Relaxed surfaces of SrBa3P4Li4 (P-3m1)

Miller indices refer to the conventional cell with roughly a = 4.5 Å, c = 17.0 Å. A slab's termination, or an adsorbate's site, needn't be the most stable one. Unless it was free, the lattice is the bulk crystal's, which may come from another functional.

A (10-12) slab (18 Ba, 24 Li, 24 P and 6 Sr atoms), relaxed in r2SCAN with the first 38 atoms held:
72
Lattice="8.9641 0 0 0 18.7691 0 0 0 26.402" pbc="T T F"
Sr 8.953 0.062 6.965
Ba 2.258 9.629 6.961
Li 4.531 6.606 7.109
Li 8.723 6.812 7.067
Li 6.59 16.43 7.19
Li 2.402 16.531 7.179
P 2.17 6.58 7.974
P 0.006 16.021 8.043
P 6.664 6.136 8.148
P 4.484 15.972 8.261
Ba 4.557 3.477 8.42
Ba 0.009 3.809 8.401
Li 4.492 18.759 8.356
Ba 6.711 13.292 8.459
Ba 2.243 13.446 8.499
P 2.145 1.229 8.563
P 6.84 1.238 8.593
P 0.114 10.959 8.794
P 4.367 10.979 8.8
Li 6.719 10.195 9.499
Li 0.011 0.694 9.894
Li 2.243 10.398 10.045
Ba 0 7.779 10.184
Ba 4.482 7.779 10.184
Sr 2.241 17.164 10.184
Sr 6.723 17.164 10.184
Li 2.241 5.249 10.456
Li 6.723 5.249 10.456
Li 0 14.918 10.585
Li 4.482 14.918 10.585
P 0 4.712 11.633
P 4.482 4.712 11.633
P 2.241 14.313 11.731
P 6.723 14.313 11.731
Ba 2.241 2.179 11.903
Ba 6.723 2.179 11.903
Ba 0 11.774 11.999
Ba 4.482 11.774 11.999
P 0.011 18.363 12.215
P 6.699 9.185 12.284
P 4.459 18.338 12.338
P 2.253 9.198 12.352
Li 6.719 17.74 13.324
Li 8.929 8.636 13.44
Li 2.239 17.645 13.363
Li 4.505 8.531 13.483
Ba 2.161 5.987 13.722
Ba 6.79 5.996 13.732
Sr 4.565 15.416 13.668
Sr 8.884 15.406 13.701
Li 4.473 3.512 13.968
Li 2.249 13.212 14.028
P 6.62 2.959 15.246
P 2.343 2.997 15.287
P 0.1 12.57 15.278
Ba 8.962 0.656 15.364
Ba 6.74 10.354 15.445
P 4.376 12.664 15.367
Ba 4.473 0.394 15.464
Ba 2.248 10.033 15.503
Li 8.954 4.024 15.643
P 6.74 16.65 15.644
Li 6.748 13.863 15.657
P 8.929 7.55 15.754
P 2.229 16.595 15.85
P 4.436 7.312 15.932
Li 4.632 16.018 16.667
Li 8.857 16.33 16.715
Li 2.075 7.03 16.82
Li 6.769 7.239 16.788
Sr 2.164 13.808 16.937
Ba 4.517 4.295 17.071

A (10-12) slab with CO added as an adsorbate (18 Ba, 1 C, 24 Li, 1 O, 24 P and 6 Sr atoms), relaxed in r2SCAN with the first 38 atoms held:
74
Lattice="8.9641 0 0 0 18.7691 0 0 0 26.402" pbc="T T F"
Sr 8.953 0.062 6.965
Ba 2.258 9.629 6.961
Li 4.531 6.606 7.109
Li 8.723 6.812 7.067
Li 6.59 16.43 7.19
Li 2.402 16.531 7.179
P 2.17 6.58 7.974
P 0.006 16.021 8.043
P 6.664 6.136 8.148
P 4.484 15.972 8.261
Ba 4.557 3.477 8.42
Ba 0.009 3.809 8.401
Li 4.492 18.759 8.356
Ba 6.711 13.292 8.459
Ba 2.243 13.446 8.499
P 2.145 1.229 8.563
P 6.84 1.238 8.593
P 0.114 10.959 8.794
P 4.367 10.979 8.8
Li 6.719 10.195 9.499
Li 0.011 0.694 9.894
Li 2.243 10.398 10.045
Ba 0 7.779 10.184
Ba 4.482 7.779 10.184
Sr 2.241 17.164 10.184
Sr 6.723 17.164 10.184
Li 2.241 5.249 10.456
Li 6.723 5.249 10.456
Li 0 14.918 10.585
Li 4.482 14.918 10.585
P 0 4.712 11.633
P 4.482 4.712 11.633
P 2.241 14.313 11.731
P 6.723 14.313 11.731
Ba 2.241 2.179 11.903
Ba 6.723 2.179 11.903
Ba 0 11.774 11.999
Ba 4.482 11.774 11.999
P 6.697 9.249 12.178
P 0.008 18.382 12.234
P 2.25 9.239 12.366
P 4.445 18.346 12.358
Li 6.716 17.72 13.294
Li 4.543 8.628 13.436
Li 8.885 8.801 13.414
Li 2.226 17.689 13.394
Sr 4.535 15.431 13.622
Ba 6.782 6.138 13.744
Sr 8.92 15.401 13.675
Ba 2.165 6.238 13.799
Li 4.555 3.546 13.879
Li 2.269 13.174 14.075
Li 8.941 3.747 14.475
P 2.363 2.803 15.164
P 6.581 2.92 15.162
P 0.109 12.629 15.274
Ba 6.723 10.479 15.411
Ba 4.55 0.265 15.541
Ba 8.849 0.493 15.458
P 4.397 12.851 15.474
Li 6.794 13.901 15.609
P 6.746 16.641 15.623
P 4.513 7.41 15.725
P 8.758 7.918 15.709
Ba 2.256 9.878 15.694
C 1.48 4.197 15.947
P 2.198 16.628 15.859
Li 4.679 15.665 16.559
Li 0.483 5.863 16.701
Li 6.674 7.51 16.734
Li 8.831 16.197 16.693
Ba 4.417 4.541 17.019
Sr 2.111 13.839 16.984
O 1.781 4.579 17.145

A (10-12) slab with CO added as an adsorbate (18 Ba, 1 C, 24 Li, 1 O, 24 P and 6 Sr atoms), relaxed in r2SCAN with the first 38 atoms held:
74
Lattice="8.9641 0 0 0 18.7691 0 0 0 26.402" pbc="T T F"
Ba 4.503 4.31 6.964
Sr 2.234 13.897 6.971
Li 1.995 7.121 7.068
Li 6.77 7.343 7.108
Li 4.649 16.223 7.173
Li 8.834 16.291 7.184
P 4.408 7.367 7.973
P 2.238 16.706 8.043
P 8.905 7.813 8.149
P 6.74 16.751 8.262
Ba 8.952 0.683 8.41
Ba 2.249 10.137 8.381
Ba 6.798 10.469 8.438
Li 6.734 13.956 8.352
Ba 4.482 0.497 8.539
P 0.122 12.709 8.591
P 4.38 12.712 8.568
P 2.344 2.995 8.785
P 6.618 2.976 8.808
Li 0.001 3.769 9.485
Li 2.246 13.25 9.894
Li 4.475 3.549 10.051
Ba 2.241 6.174 10.184
Ba 6.723 6.174 10.184
Sr 0 15.558 10.184
Sr 4.482 15.558 10.184
Li 0 8.704 10.456
Li 4.482 8.704 10.456
Li 2.241 17.804 10.585
Li 6.723 17.804 10.585
P 2.241 9.24 11.633
P 6.723 9.24 11.633
P 0 18.408 11.731
P 4.482 18.408 11.731
Ba 0 11.774 11.903
Ba 4.482 11.774 11.903
Ba 2.241 2.179 11.999
Ba 6.723 2.179 11.999
P 2.226 14.351 12.238
P 0.005 4.741 12.302
P 4.455 4.702 12.279
P 6.746 14.375 12.343
Li 4.504 15.004 13.295
Li 6.663 5.155 13.428
Li 8.944 15.034 13.391
Li 2.288 5.327 13.45
Sr 2.291 17.31 13.635
Sr 6.686 17.304 13.668
Ba 8.88 7.723 13.791
Ba 4.554 7.806 13.758
Li 2.321 10.365 13.888
Li 0.02 0.79 14.06
Li 6.688 10.22 14.47
P 0.136 11.145 15.15
P 4.324 11.037 15.168
P 6.829 1.305 15.285
P 2.15 1.152 15.432
Ba 4.495 3.484 15.446
Ba 6.625 13.48 15.463
Ba 2.325 13.652 15.52
Li 4.533 0.052 15.607
P 4.484 16.079 15.626
Ba 0.028 4.081 15.683
P 6.53 6.04 15.728
P 2.267 6.556 15.733
C 8.199 9.767 15.947
P 8.955 16.093 15.864
Li 2.414 16.956 16.593
Li 4.435 6.46 16.742
Li 7.213 8.099 16.706
Li 6.588 16.563 16.674
Sr 8.867 0.124 16.97
Ba 2.163 9.415 17.035
O 8.485 9.406 17.153

A (10-12) slab with CO added as an adsorbate (18 Ba, 1 C, 24 Li, 1 O, 24 P and 6 Sr atoms), relaxed in r2SCAN with the first 38 atoms held:
74
Lattice="8.9641 0 0 0 18.7691 0 0 0 26.402" pbc="T T F"
Sr 8.953 0.062 6.965
Ba 2.258 9.629 6.961
Li 4.531 6.606 7.109
Li 8.723 6.812 7.067
Li 6.59 16.43 7.19
Li 2.402 16.531 7.179
P 2.17 6.58 7.974
P 0.006 16.021 8.043
P 6.664 6.136 8.148
P 4.484 15.972 8.261
Ba 4.557 3.477 8.42
Ba 0.009 3.809 8.401
Li 4.492 18.759 8.356
Ba 6.711 13.292 8.459
Ba 2.243 13.446 8.499
P 2.145 1.229 8.563
P 6.84 1.238 8.593
P 0.114 10.959 8.794
P 4.367 10.979 8.8
Li 6.719 10.195 9.499
Li 0.011 0.694 9.894
Li 2.243 10.398 10.045
Ba 0 7.779 10.184
Ba 4.482 7.779 10.184
Sr 2.241 17.164 10.184
Sr 6.723 17.164 10.184
Li 2.241 5.249 10.456
Li 6.723 5.249 10.456
Li 0 14.918 10.585
Li 4.482 14.918 10.585
P 0 4.712 11.633
P 4.482 4.712 11.633
P 2.241 14.313 11.731
P 6.723 14.313 11.731
Ba 2.241 2.179 11.903
Ba 6.723 2.179 11.903
Ba 0 11.774 11.999
Ba 4.482 11.774 11.999
P 0.003 18.352 12.187
P 6.711 9.179 12.317
P 4.449 18.33 12.313
P 2.27 9.191 12.358
Li 6.707 17.808 13.337
Li 8.96 8.765 13.399
Li 2.226 17.666 13.352
Li 4.525 8.429 13.476
Sr 4.576 15.471 13.604
Sr 8.869 15.445 13.669
Ba 2.147 5.882 13.795
Ba 6.825 5.892 13.807
Li 4.453 3.348 13.944
Li 2.256 13.41 14.096
P 6.561 2.785 15.169
P 0.106 12.549 15.247
Ba 8.955 0.649 15.321
P 2.338 2.881 15.253
Ba 2.424 10.2 15.448
Ba 6.661 10.485 15.444
Ba 4.445 0.273 15.534
P 4.387 12.867 15.502
Li 6.809 13.929 15.628
P 6.724 16.611 15.616
P 2.184 16.521 15.781
Li 8.863 3.953 15.95
P 4.445 7.322 15.874
P 8.94 8.134 15.908
C 0.167 6.358 16.271
O 8.06 5.637 16.464
Li 4.655 15.616 16.531
Li 2.083 7.058 16.745
Li 8.833 16.373 16.677
Li 6.8 7.118 16.768
Ba 4.515 4.256 16.995
Sr 2.033 13.84 17.011

A (10-12) slab with CO added as an adsorbate (18 Ba, 1 C, 24 Li, 1 O, 24 P and 6 Sr atoms), relaxed in r2SCAN with the first 38 atoms held:
74
Lattice="8.9641 0 0 0 18.7691 0 0 0 26.402" pbc="T T F"
Ba 4.503 4.31 6.964
Sr 2.234 13.897 6.971
Li 1.995 7.121 7.068
Li 6.77 7.343 7.108
Li 4.649 16.223 7.173
Li 8.834 16.291 7.184
P 4.408 7.367 7.973
P 2.238 16.706 8.043
P 8.905 7.813 8.149
P 6.74 16.751 8.262
Ba 8.952 0.683 8.41
Ba 2.249 10.137 8.381
Ba 6.798 10.469 8.438
Li 6.734 13.956 8.352
Ba 4.482 0.497 8.539
P 0.122 12.709 8.591
P 4.38 12.712 8.568
P 2.344 2.995 8.785
P 6.618 2.976 8.808
Li 0.001 3.769 9.485
Li 2.246 13.25 9.894
Li 4.475 3.549 10.051
Ba 2.241 6.174 10.184
Ba 6.723 6.174 10.184
Sr 0 15.558 10.184
Sr 4.482 15.558 10.184
Li 0 8.704 10.456
Li 4.482 8.704 10.456
Li 2.241 17.804 10.585
Li 6.723 17.804 10.585
P 2.241 9.24 11.633
P 6.723 9.24 11.633
P 0 18.408 11.731
P 4.482 18.408 11.731
Ba 0 11.774 11.903
Ba 4.482 11.774 11.903
Ba 2.241 2.179 11.999
Ba 6.723 2.179 11.999
P 2.225 14.363 12.211
P 0.026 4.782 12.302
P 6.733 14.412 12.265
P 4.469 4.749 12.376
Li 4.495 14.919 13.332
Li 8.931 15.056 13.345
Li 6.73 5.187 13.401
Li 2.284 5.528 13.476
Sr 2.332 17.26 13.604
Sr 6.638 17.265 13.66
Ba 4.598 8.066 13.811
Ba 8.865 8.066 13.792
Li 2.22 10.576 13.95
Li 0.016 0.543 14.089
P 6.833 1.4 15.249
P 0.103 11.08 15.234
P 4.3 11.171 15.181
Ba 6.713 13.326 15.314
Ba 0.192 3.752 15.406
P 2.152 1.092 15.488
Ba 4.428 3.477 15.481
Ba 2.208 13.667 15.532
Li 4.566 0.023 15.612
P 4.467 16.11 15.613
P 8.931 16.204 15.784
P 6.727 5.812 15.919
P 2.222 6.63 15.871
Li 6.609 10.03 15.928
C 6.929 7.592 16.271
O 5.861 8.325 16.426
Li 2.409 17.089 16.536
Li 6.59 16.366 16.66
Li 4.591 6.856 16.759
Li 8.831 6.875 16.751
Sr 8.771 0.123 17.008
Ba 2.247 9.69 17.003

A (10-12) slab (18 Ba, 24 Li, 24 P and 6 Sr atoms), relaxed in r2SCAN with the first 38 atoms held:
72
Lattice="8.9641 0 0 0 18.7691 0 0 0 26.402" pbc="T T F"
Sr 8.953 0.062 6.965
Ba 2.258 9.629 6.961
Li 4.531 6.606 7.109
Li 8.723 6.812 7.067
Li 6.59 16.43 7.19
Li 2.402 16.531 7.179
P 2.17 6.58 7.974
P 0.006 16.021 8.043
P 6.664 6.136 8.148
P 4.484 15.972 8.261
Ba 4.557 3.477 8.42
Ba 0.009 3.809 8.401
Li 4.492 18.759 8.356
Ba 6.711 13.292 8.459
Ba 2.243 13.446 8.499
P 2.145 1.229 8.563
P 6.84 1.238 8.593
P 0.114 10.959 8.794
P 4.367 10.979 8.8
Li 6.719 10.195 9.499
Li 0.011 0.694 9.894
Li 2.243 10.398 10.045
Ba 0 7.779 10.184
Ba 4.482 7.779 10.184
Sr 2.241 17.164 10.184
Sr 6.723 17.164 10.184
Li 2.241 5.249 10.456
Li 6.723 5.249 10.456
Li 0 14.918 10.585
Li 4.482 14.918 10.585
P 0 4.712 11.633
P 4.482 4.712 11.633
P 2.241 14.313 11.731
P 6.723 14.313 11.731
Ba 2.241 2.179 11.903
Ba 6.723 2.179 11.903
Ba 0 11.774 11.999
Ba 4.482 11.774 11.999
P 6.718 9.245 12.196
P 0.008 18.422 12.259
P 2.246 9.238 12.365
P 4.461 18.376 12.372
Li 6.727 17.749 13.343
Li 4.532 8.706 13.446
Li 8.919 8.684 13.439
Li 2.228 17.698 13.405
Ba 6.719 6.175 13.658
Sr 4.545 15.413 13.699
Sr 8.901 15.396 13.719
Ba 2.241 6.209 13.799
Li 4.476 3.602 13.914
Li 8.957 3.638 13.951
Li 2.246 13.036 14.027
P 2.206 3.129 15.182
P 6.702 3.167 15.229
P 0.101 12.592 15.317
P 4.386 12.64 15.344
Ba 6.708 10.362 15.437
Ba 4.482 0.502 15.454
Ba 8.944 0.662 15.515
P 8.924 7.432 15.681
Ba 2.224 9.775 15.729
Li 6.732 13.849 15.689
P 6.736 16.717 15.671
P 4.621 7.531 15.76
P 2.234 16.693 15.903
Li 8.893 4.861 16.22
Li 6.822 7.324 16.729
Li 4.621 16.177 16.717
Li 8.85 16.293 16.733
Ba 4.336 4.653 16.945
Sr 2.216 13.828 16.903

A (10-12) slab (18 Ba, 24 Li, 24 P and 6 Sr atoms), relaxed in r2SCAN with the first 38 atoms held:
72
Lattice="8.9641 0 0 0 18.7691 0 0 0 26.402" pbc="T T F"
Ba 4.503 4.31 6.964
Sr 2.234 13.897 6.971
Li 1.995 7.121 7.068
Li 6.77 7.343 7.108
Li 4.649 16.223 7.173
Li 8.834 16.291 7.184
P 4.408 7.367 7.973
P 2.238 16.706 8.043
P 8.905 7.813 8.149
P 6.74 16.751 8.262
Ba 8.952 0.683 8.41
Ba 2.249 10.137 8.381
Ba 6.798 10.469 8.438
Li 6.734 13.956 8.352
Ba 4.482 0.497 8.539
P 0.122 12.709 8.591
P 4.38 12.712 8.568
P 2.344 2.995 8.785
P 6.618 2.976 8.808
Li 0.001 3.769 9.485
Li 2.246 13.25 9.894
Li 4.475 3.549 10.051
Ba 2.241 6.174 10.184
Ba 6.723 6.174 10.184
Sr 0 15.558 10.184
Sr 4.482 15.558 10.184
Li 0 8.704 10.456
Li 4.482 8.704 10.456
Li 2.241 17.804 10.585
Li 6.723 17.804 10.585
P 2.241 9.24 11.633
P 6.723 9.24 11.633
P 0 18.408 11.731
P 4.482 18.408 11.731
Ba 0 11.774 11.903
Ba 4.482 11.774 11.903
Ba 2.241 2.179 11.999
Ba 6.723 2.179 11.999
P 2.236 14.351 12.228
P 0.01 4.774 12.292
P 4.457 4.753 12.346
P 6.743 14.407 12.308
Li 4.507 14.983 13.321
Li 6.695 5.313 13.437
Li 8.948 15.08 13.355
Li 2.258 5.427 13.483
Ba 4.559 7.953 13.739
Ba 8.873 7.965 13.719
Sr 2.323 17.326 13.671
Sr 6.651 17.299 13.692
Li 0.006 0.718 14.032
Li 2.24 10.416 13.968
P 4.364 11.005 15.246
P 6.822 1.371 15.285
P 0.114 10.974 15.263
P 2.139 1.299 15.355
Ba 6.725 13.338 15.368
Ba 2.24 13.547 15.447
Ba 4.508 3.6 15.476
Ba 0.01 3.917 15.463
Li 6.712 9.995 15.589
P 4.479 16.075 15.645
Li 4.5 0.089 15.657
P 6.693 6.38 15.755
P 0.009 16.148 15.844
P 2.193 6.647 15.929
Li 6.611 16.434 16.699
Li 2.385 16.694 16.674
Li 4.533 6.719 16.786
Li 8.801 6.899 16.823
Sr 8.903 0.163 16.946
Ba 2.262 9.658 17.069
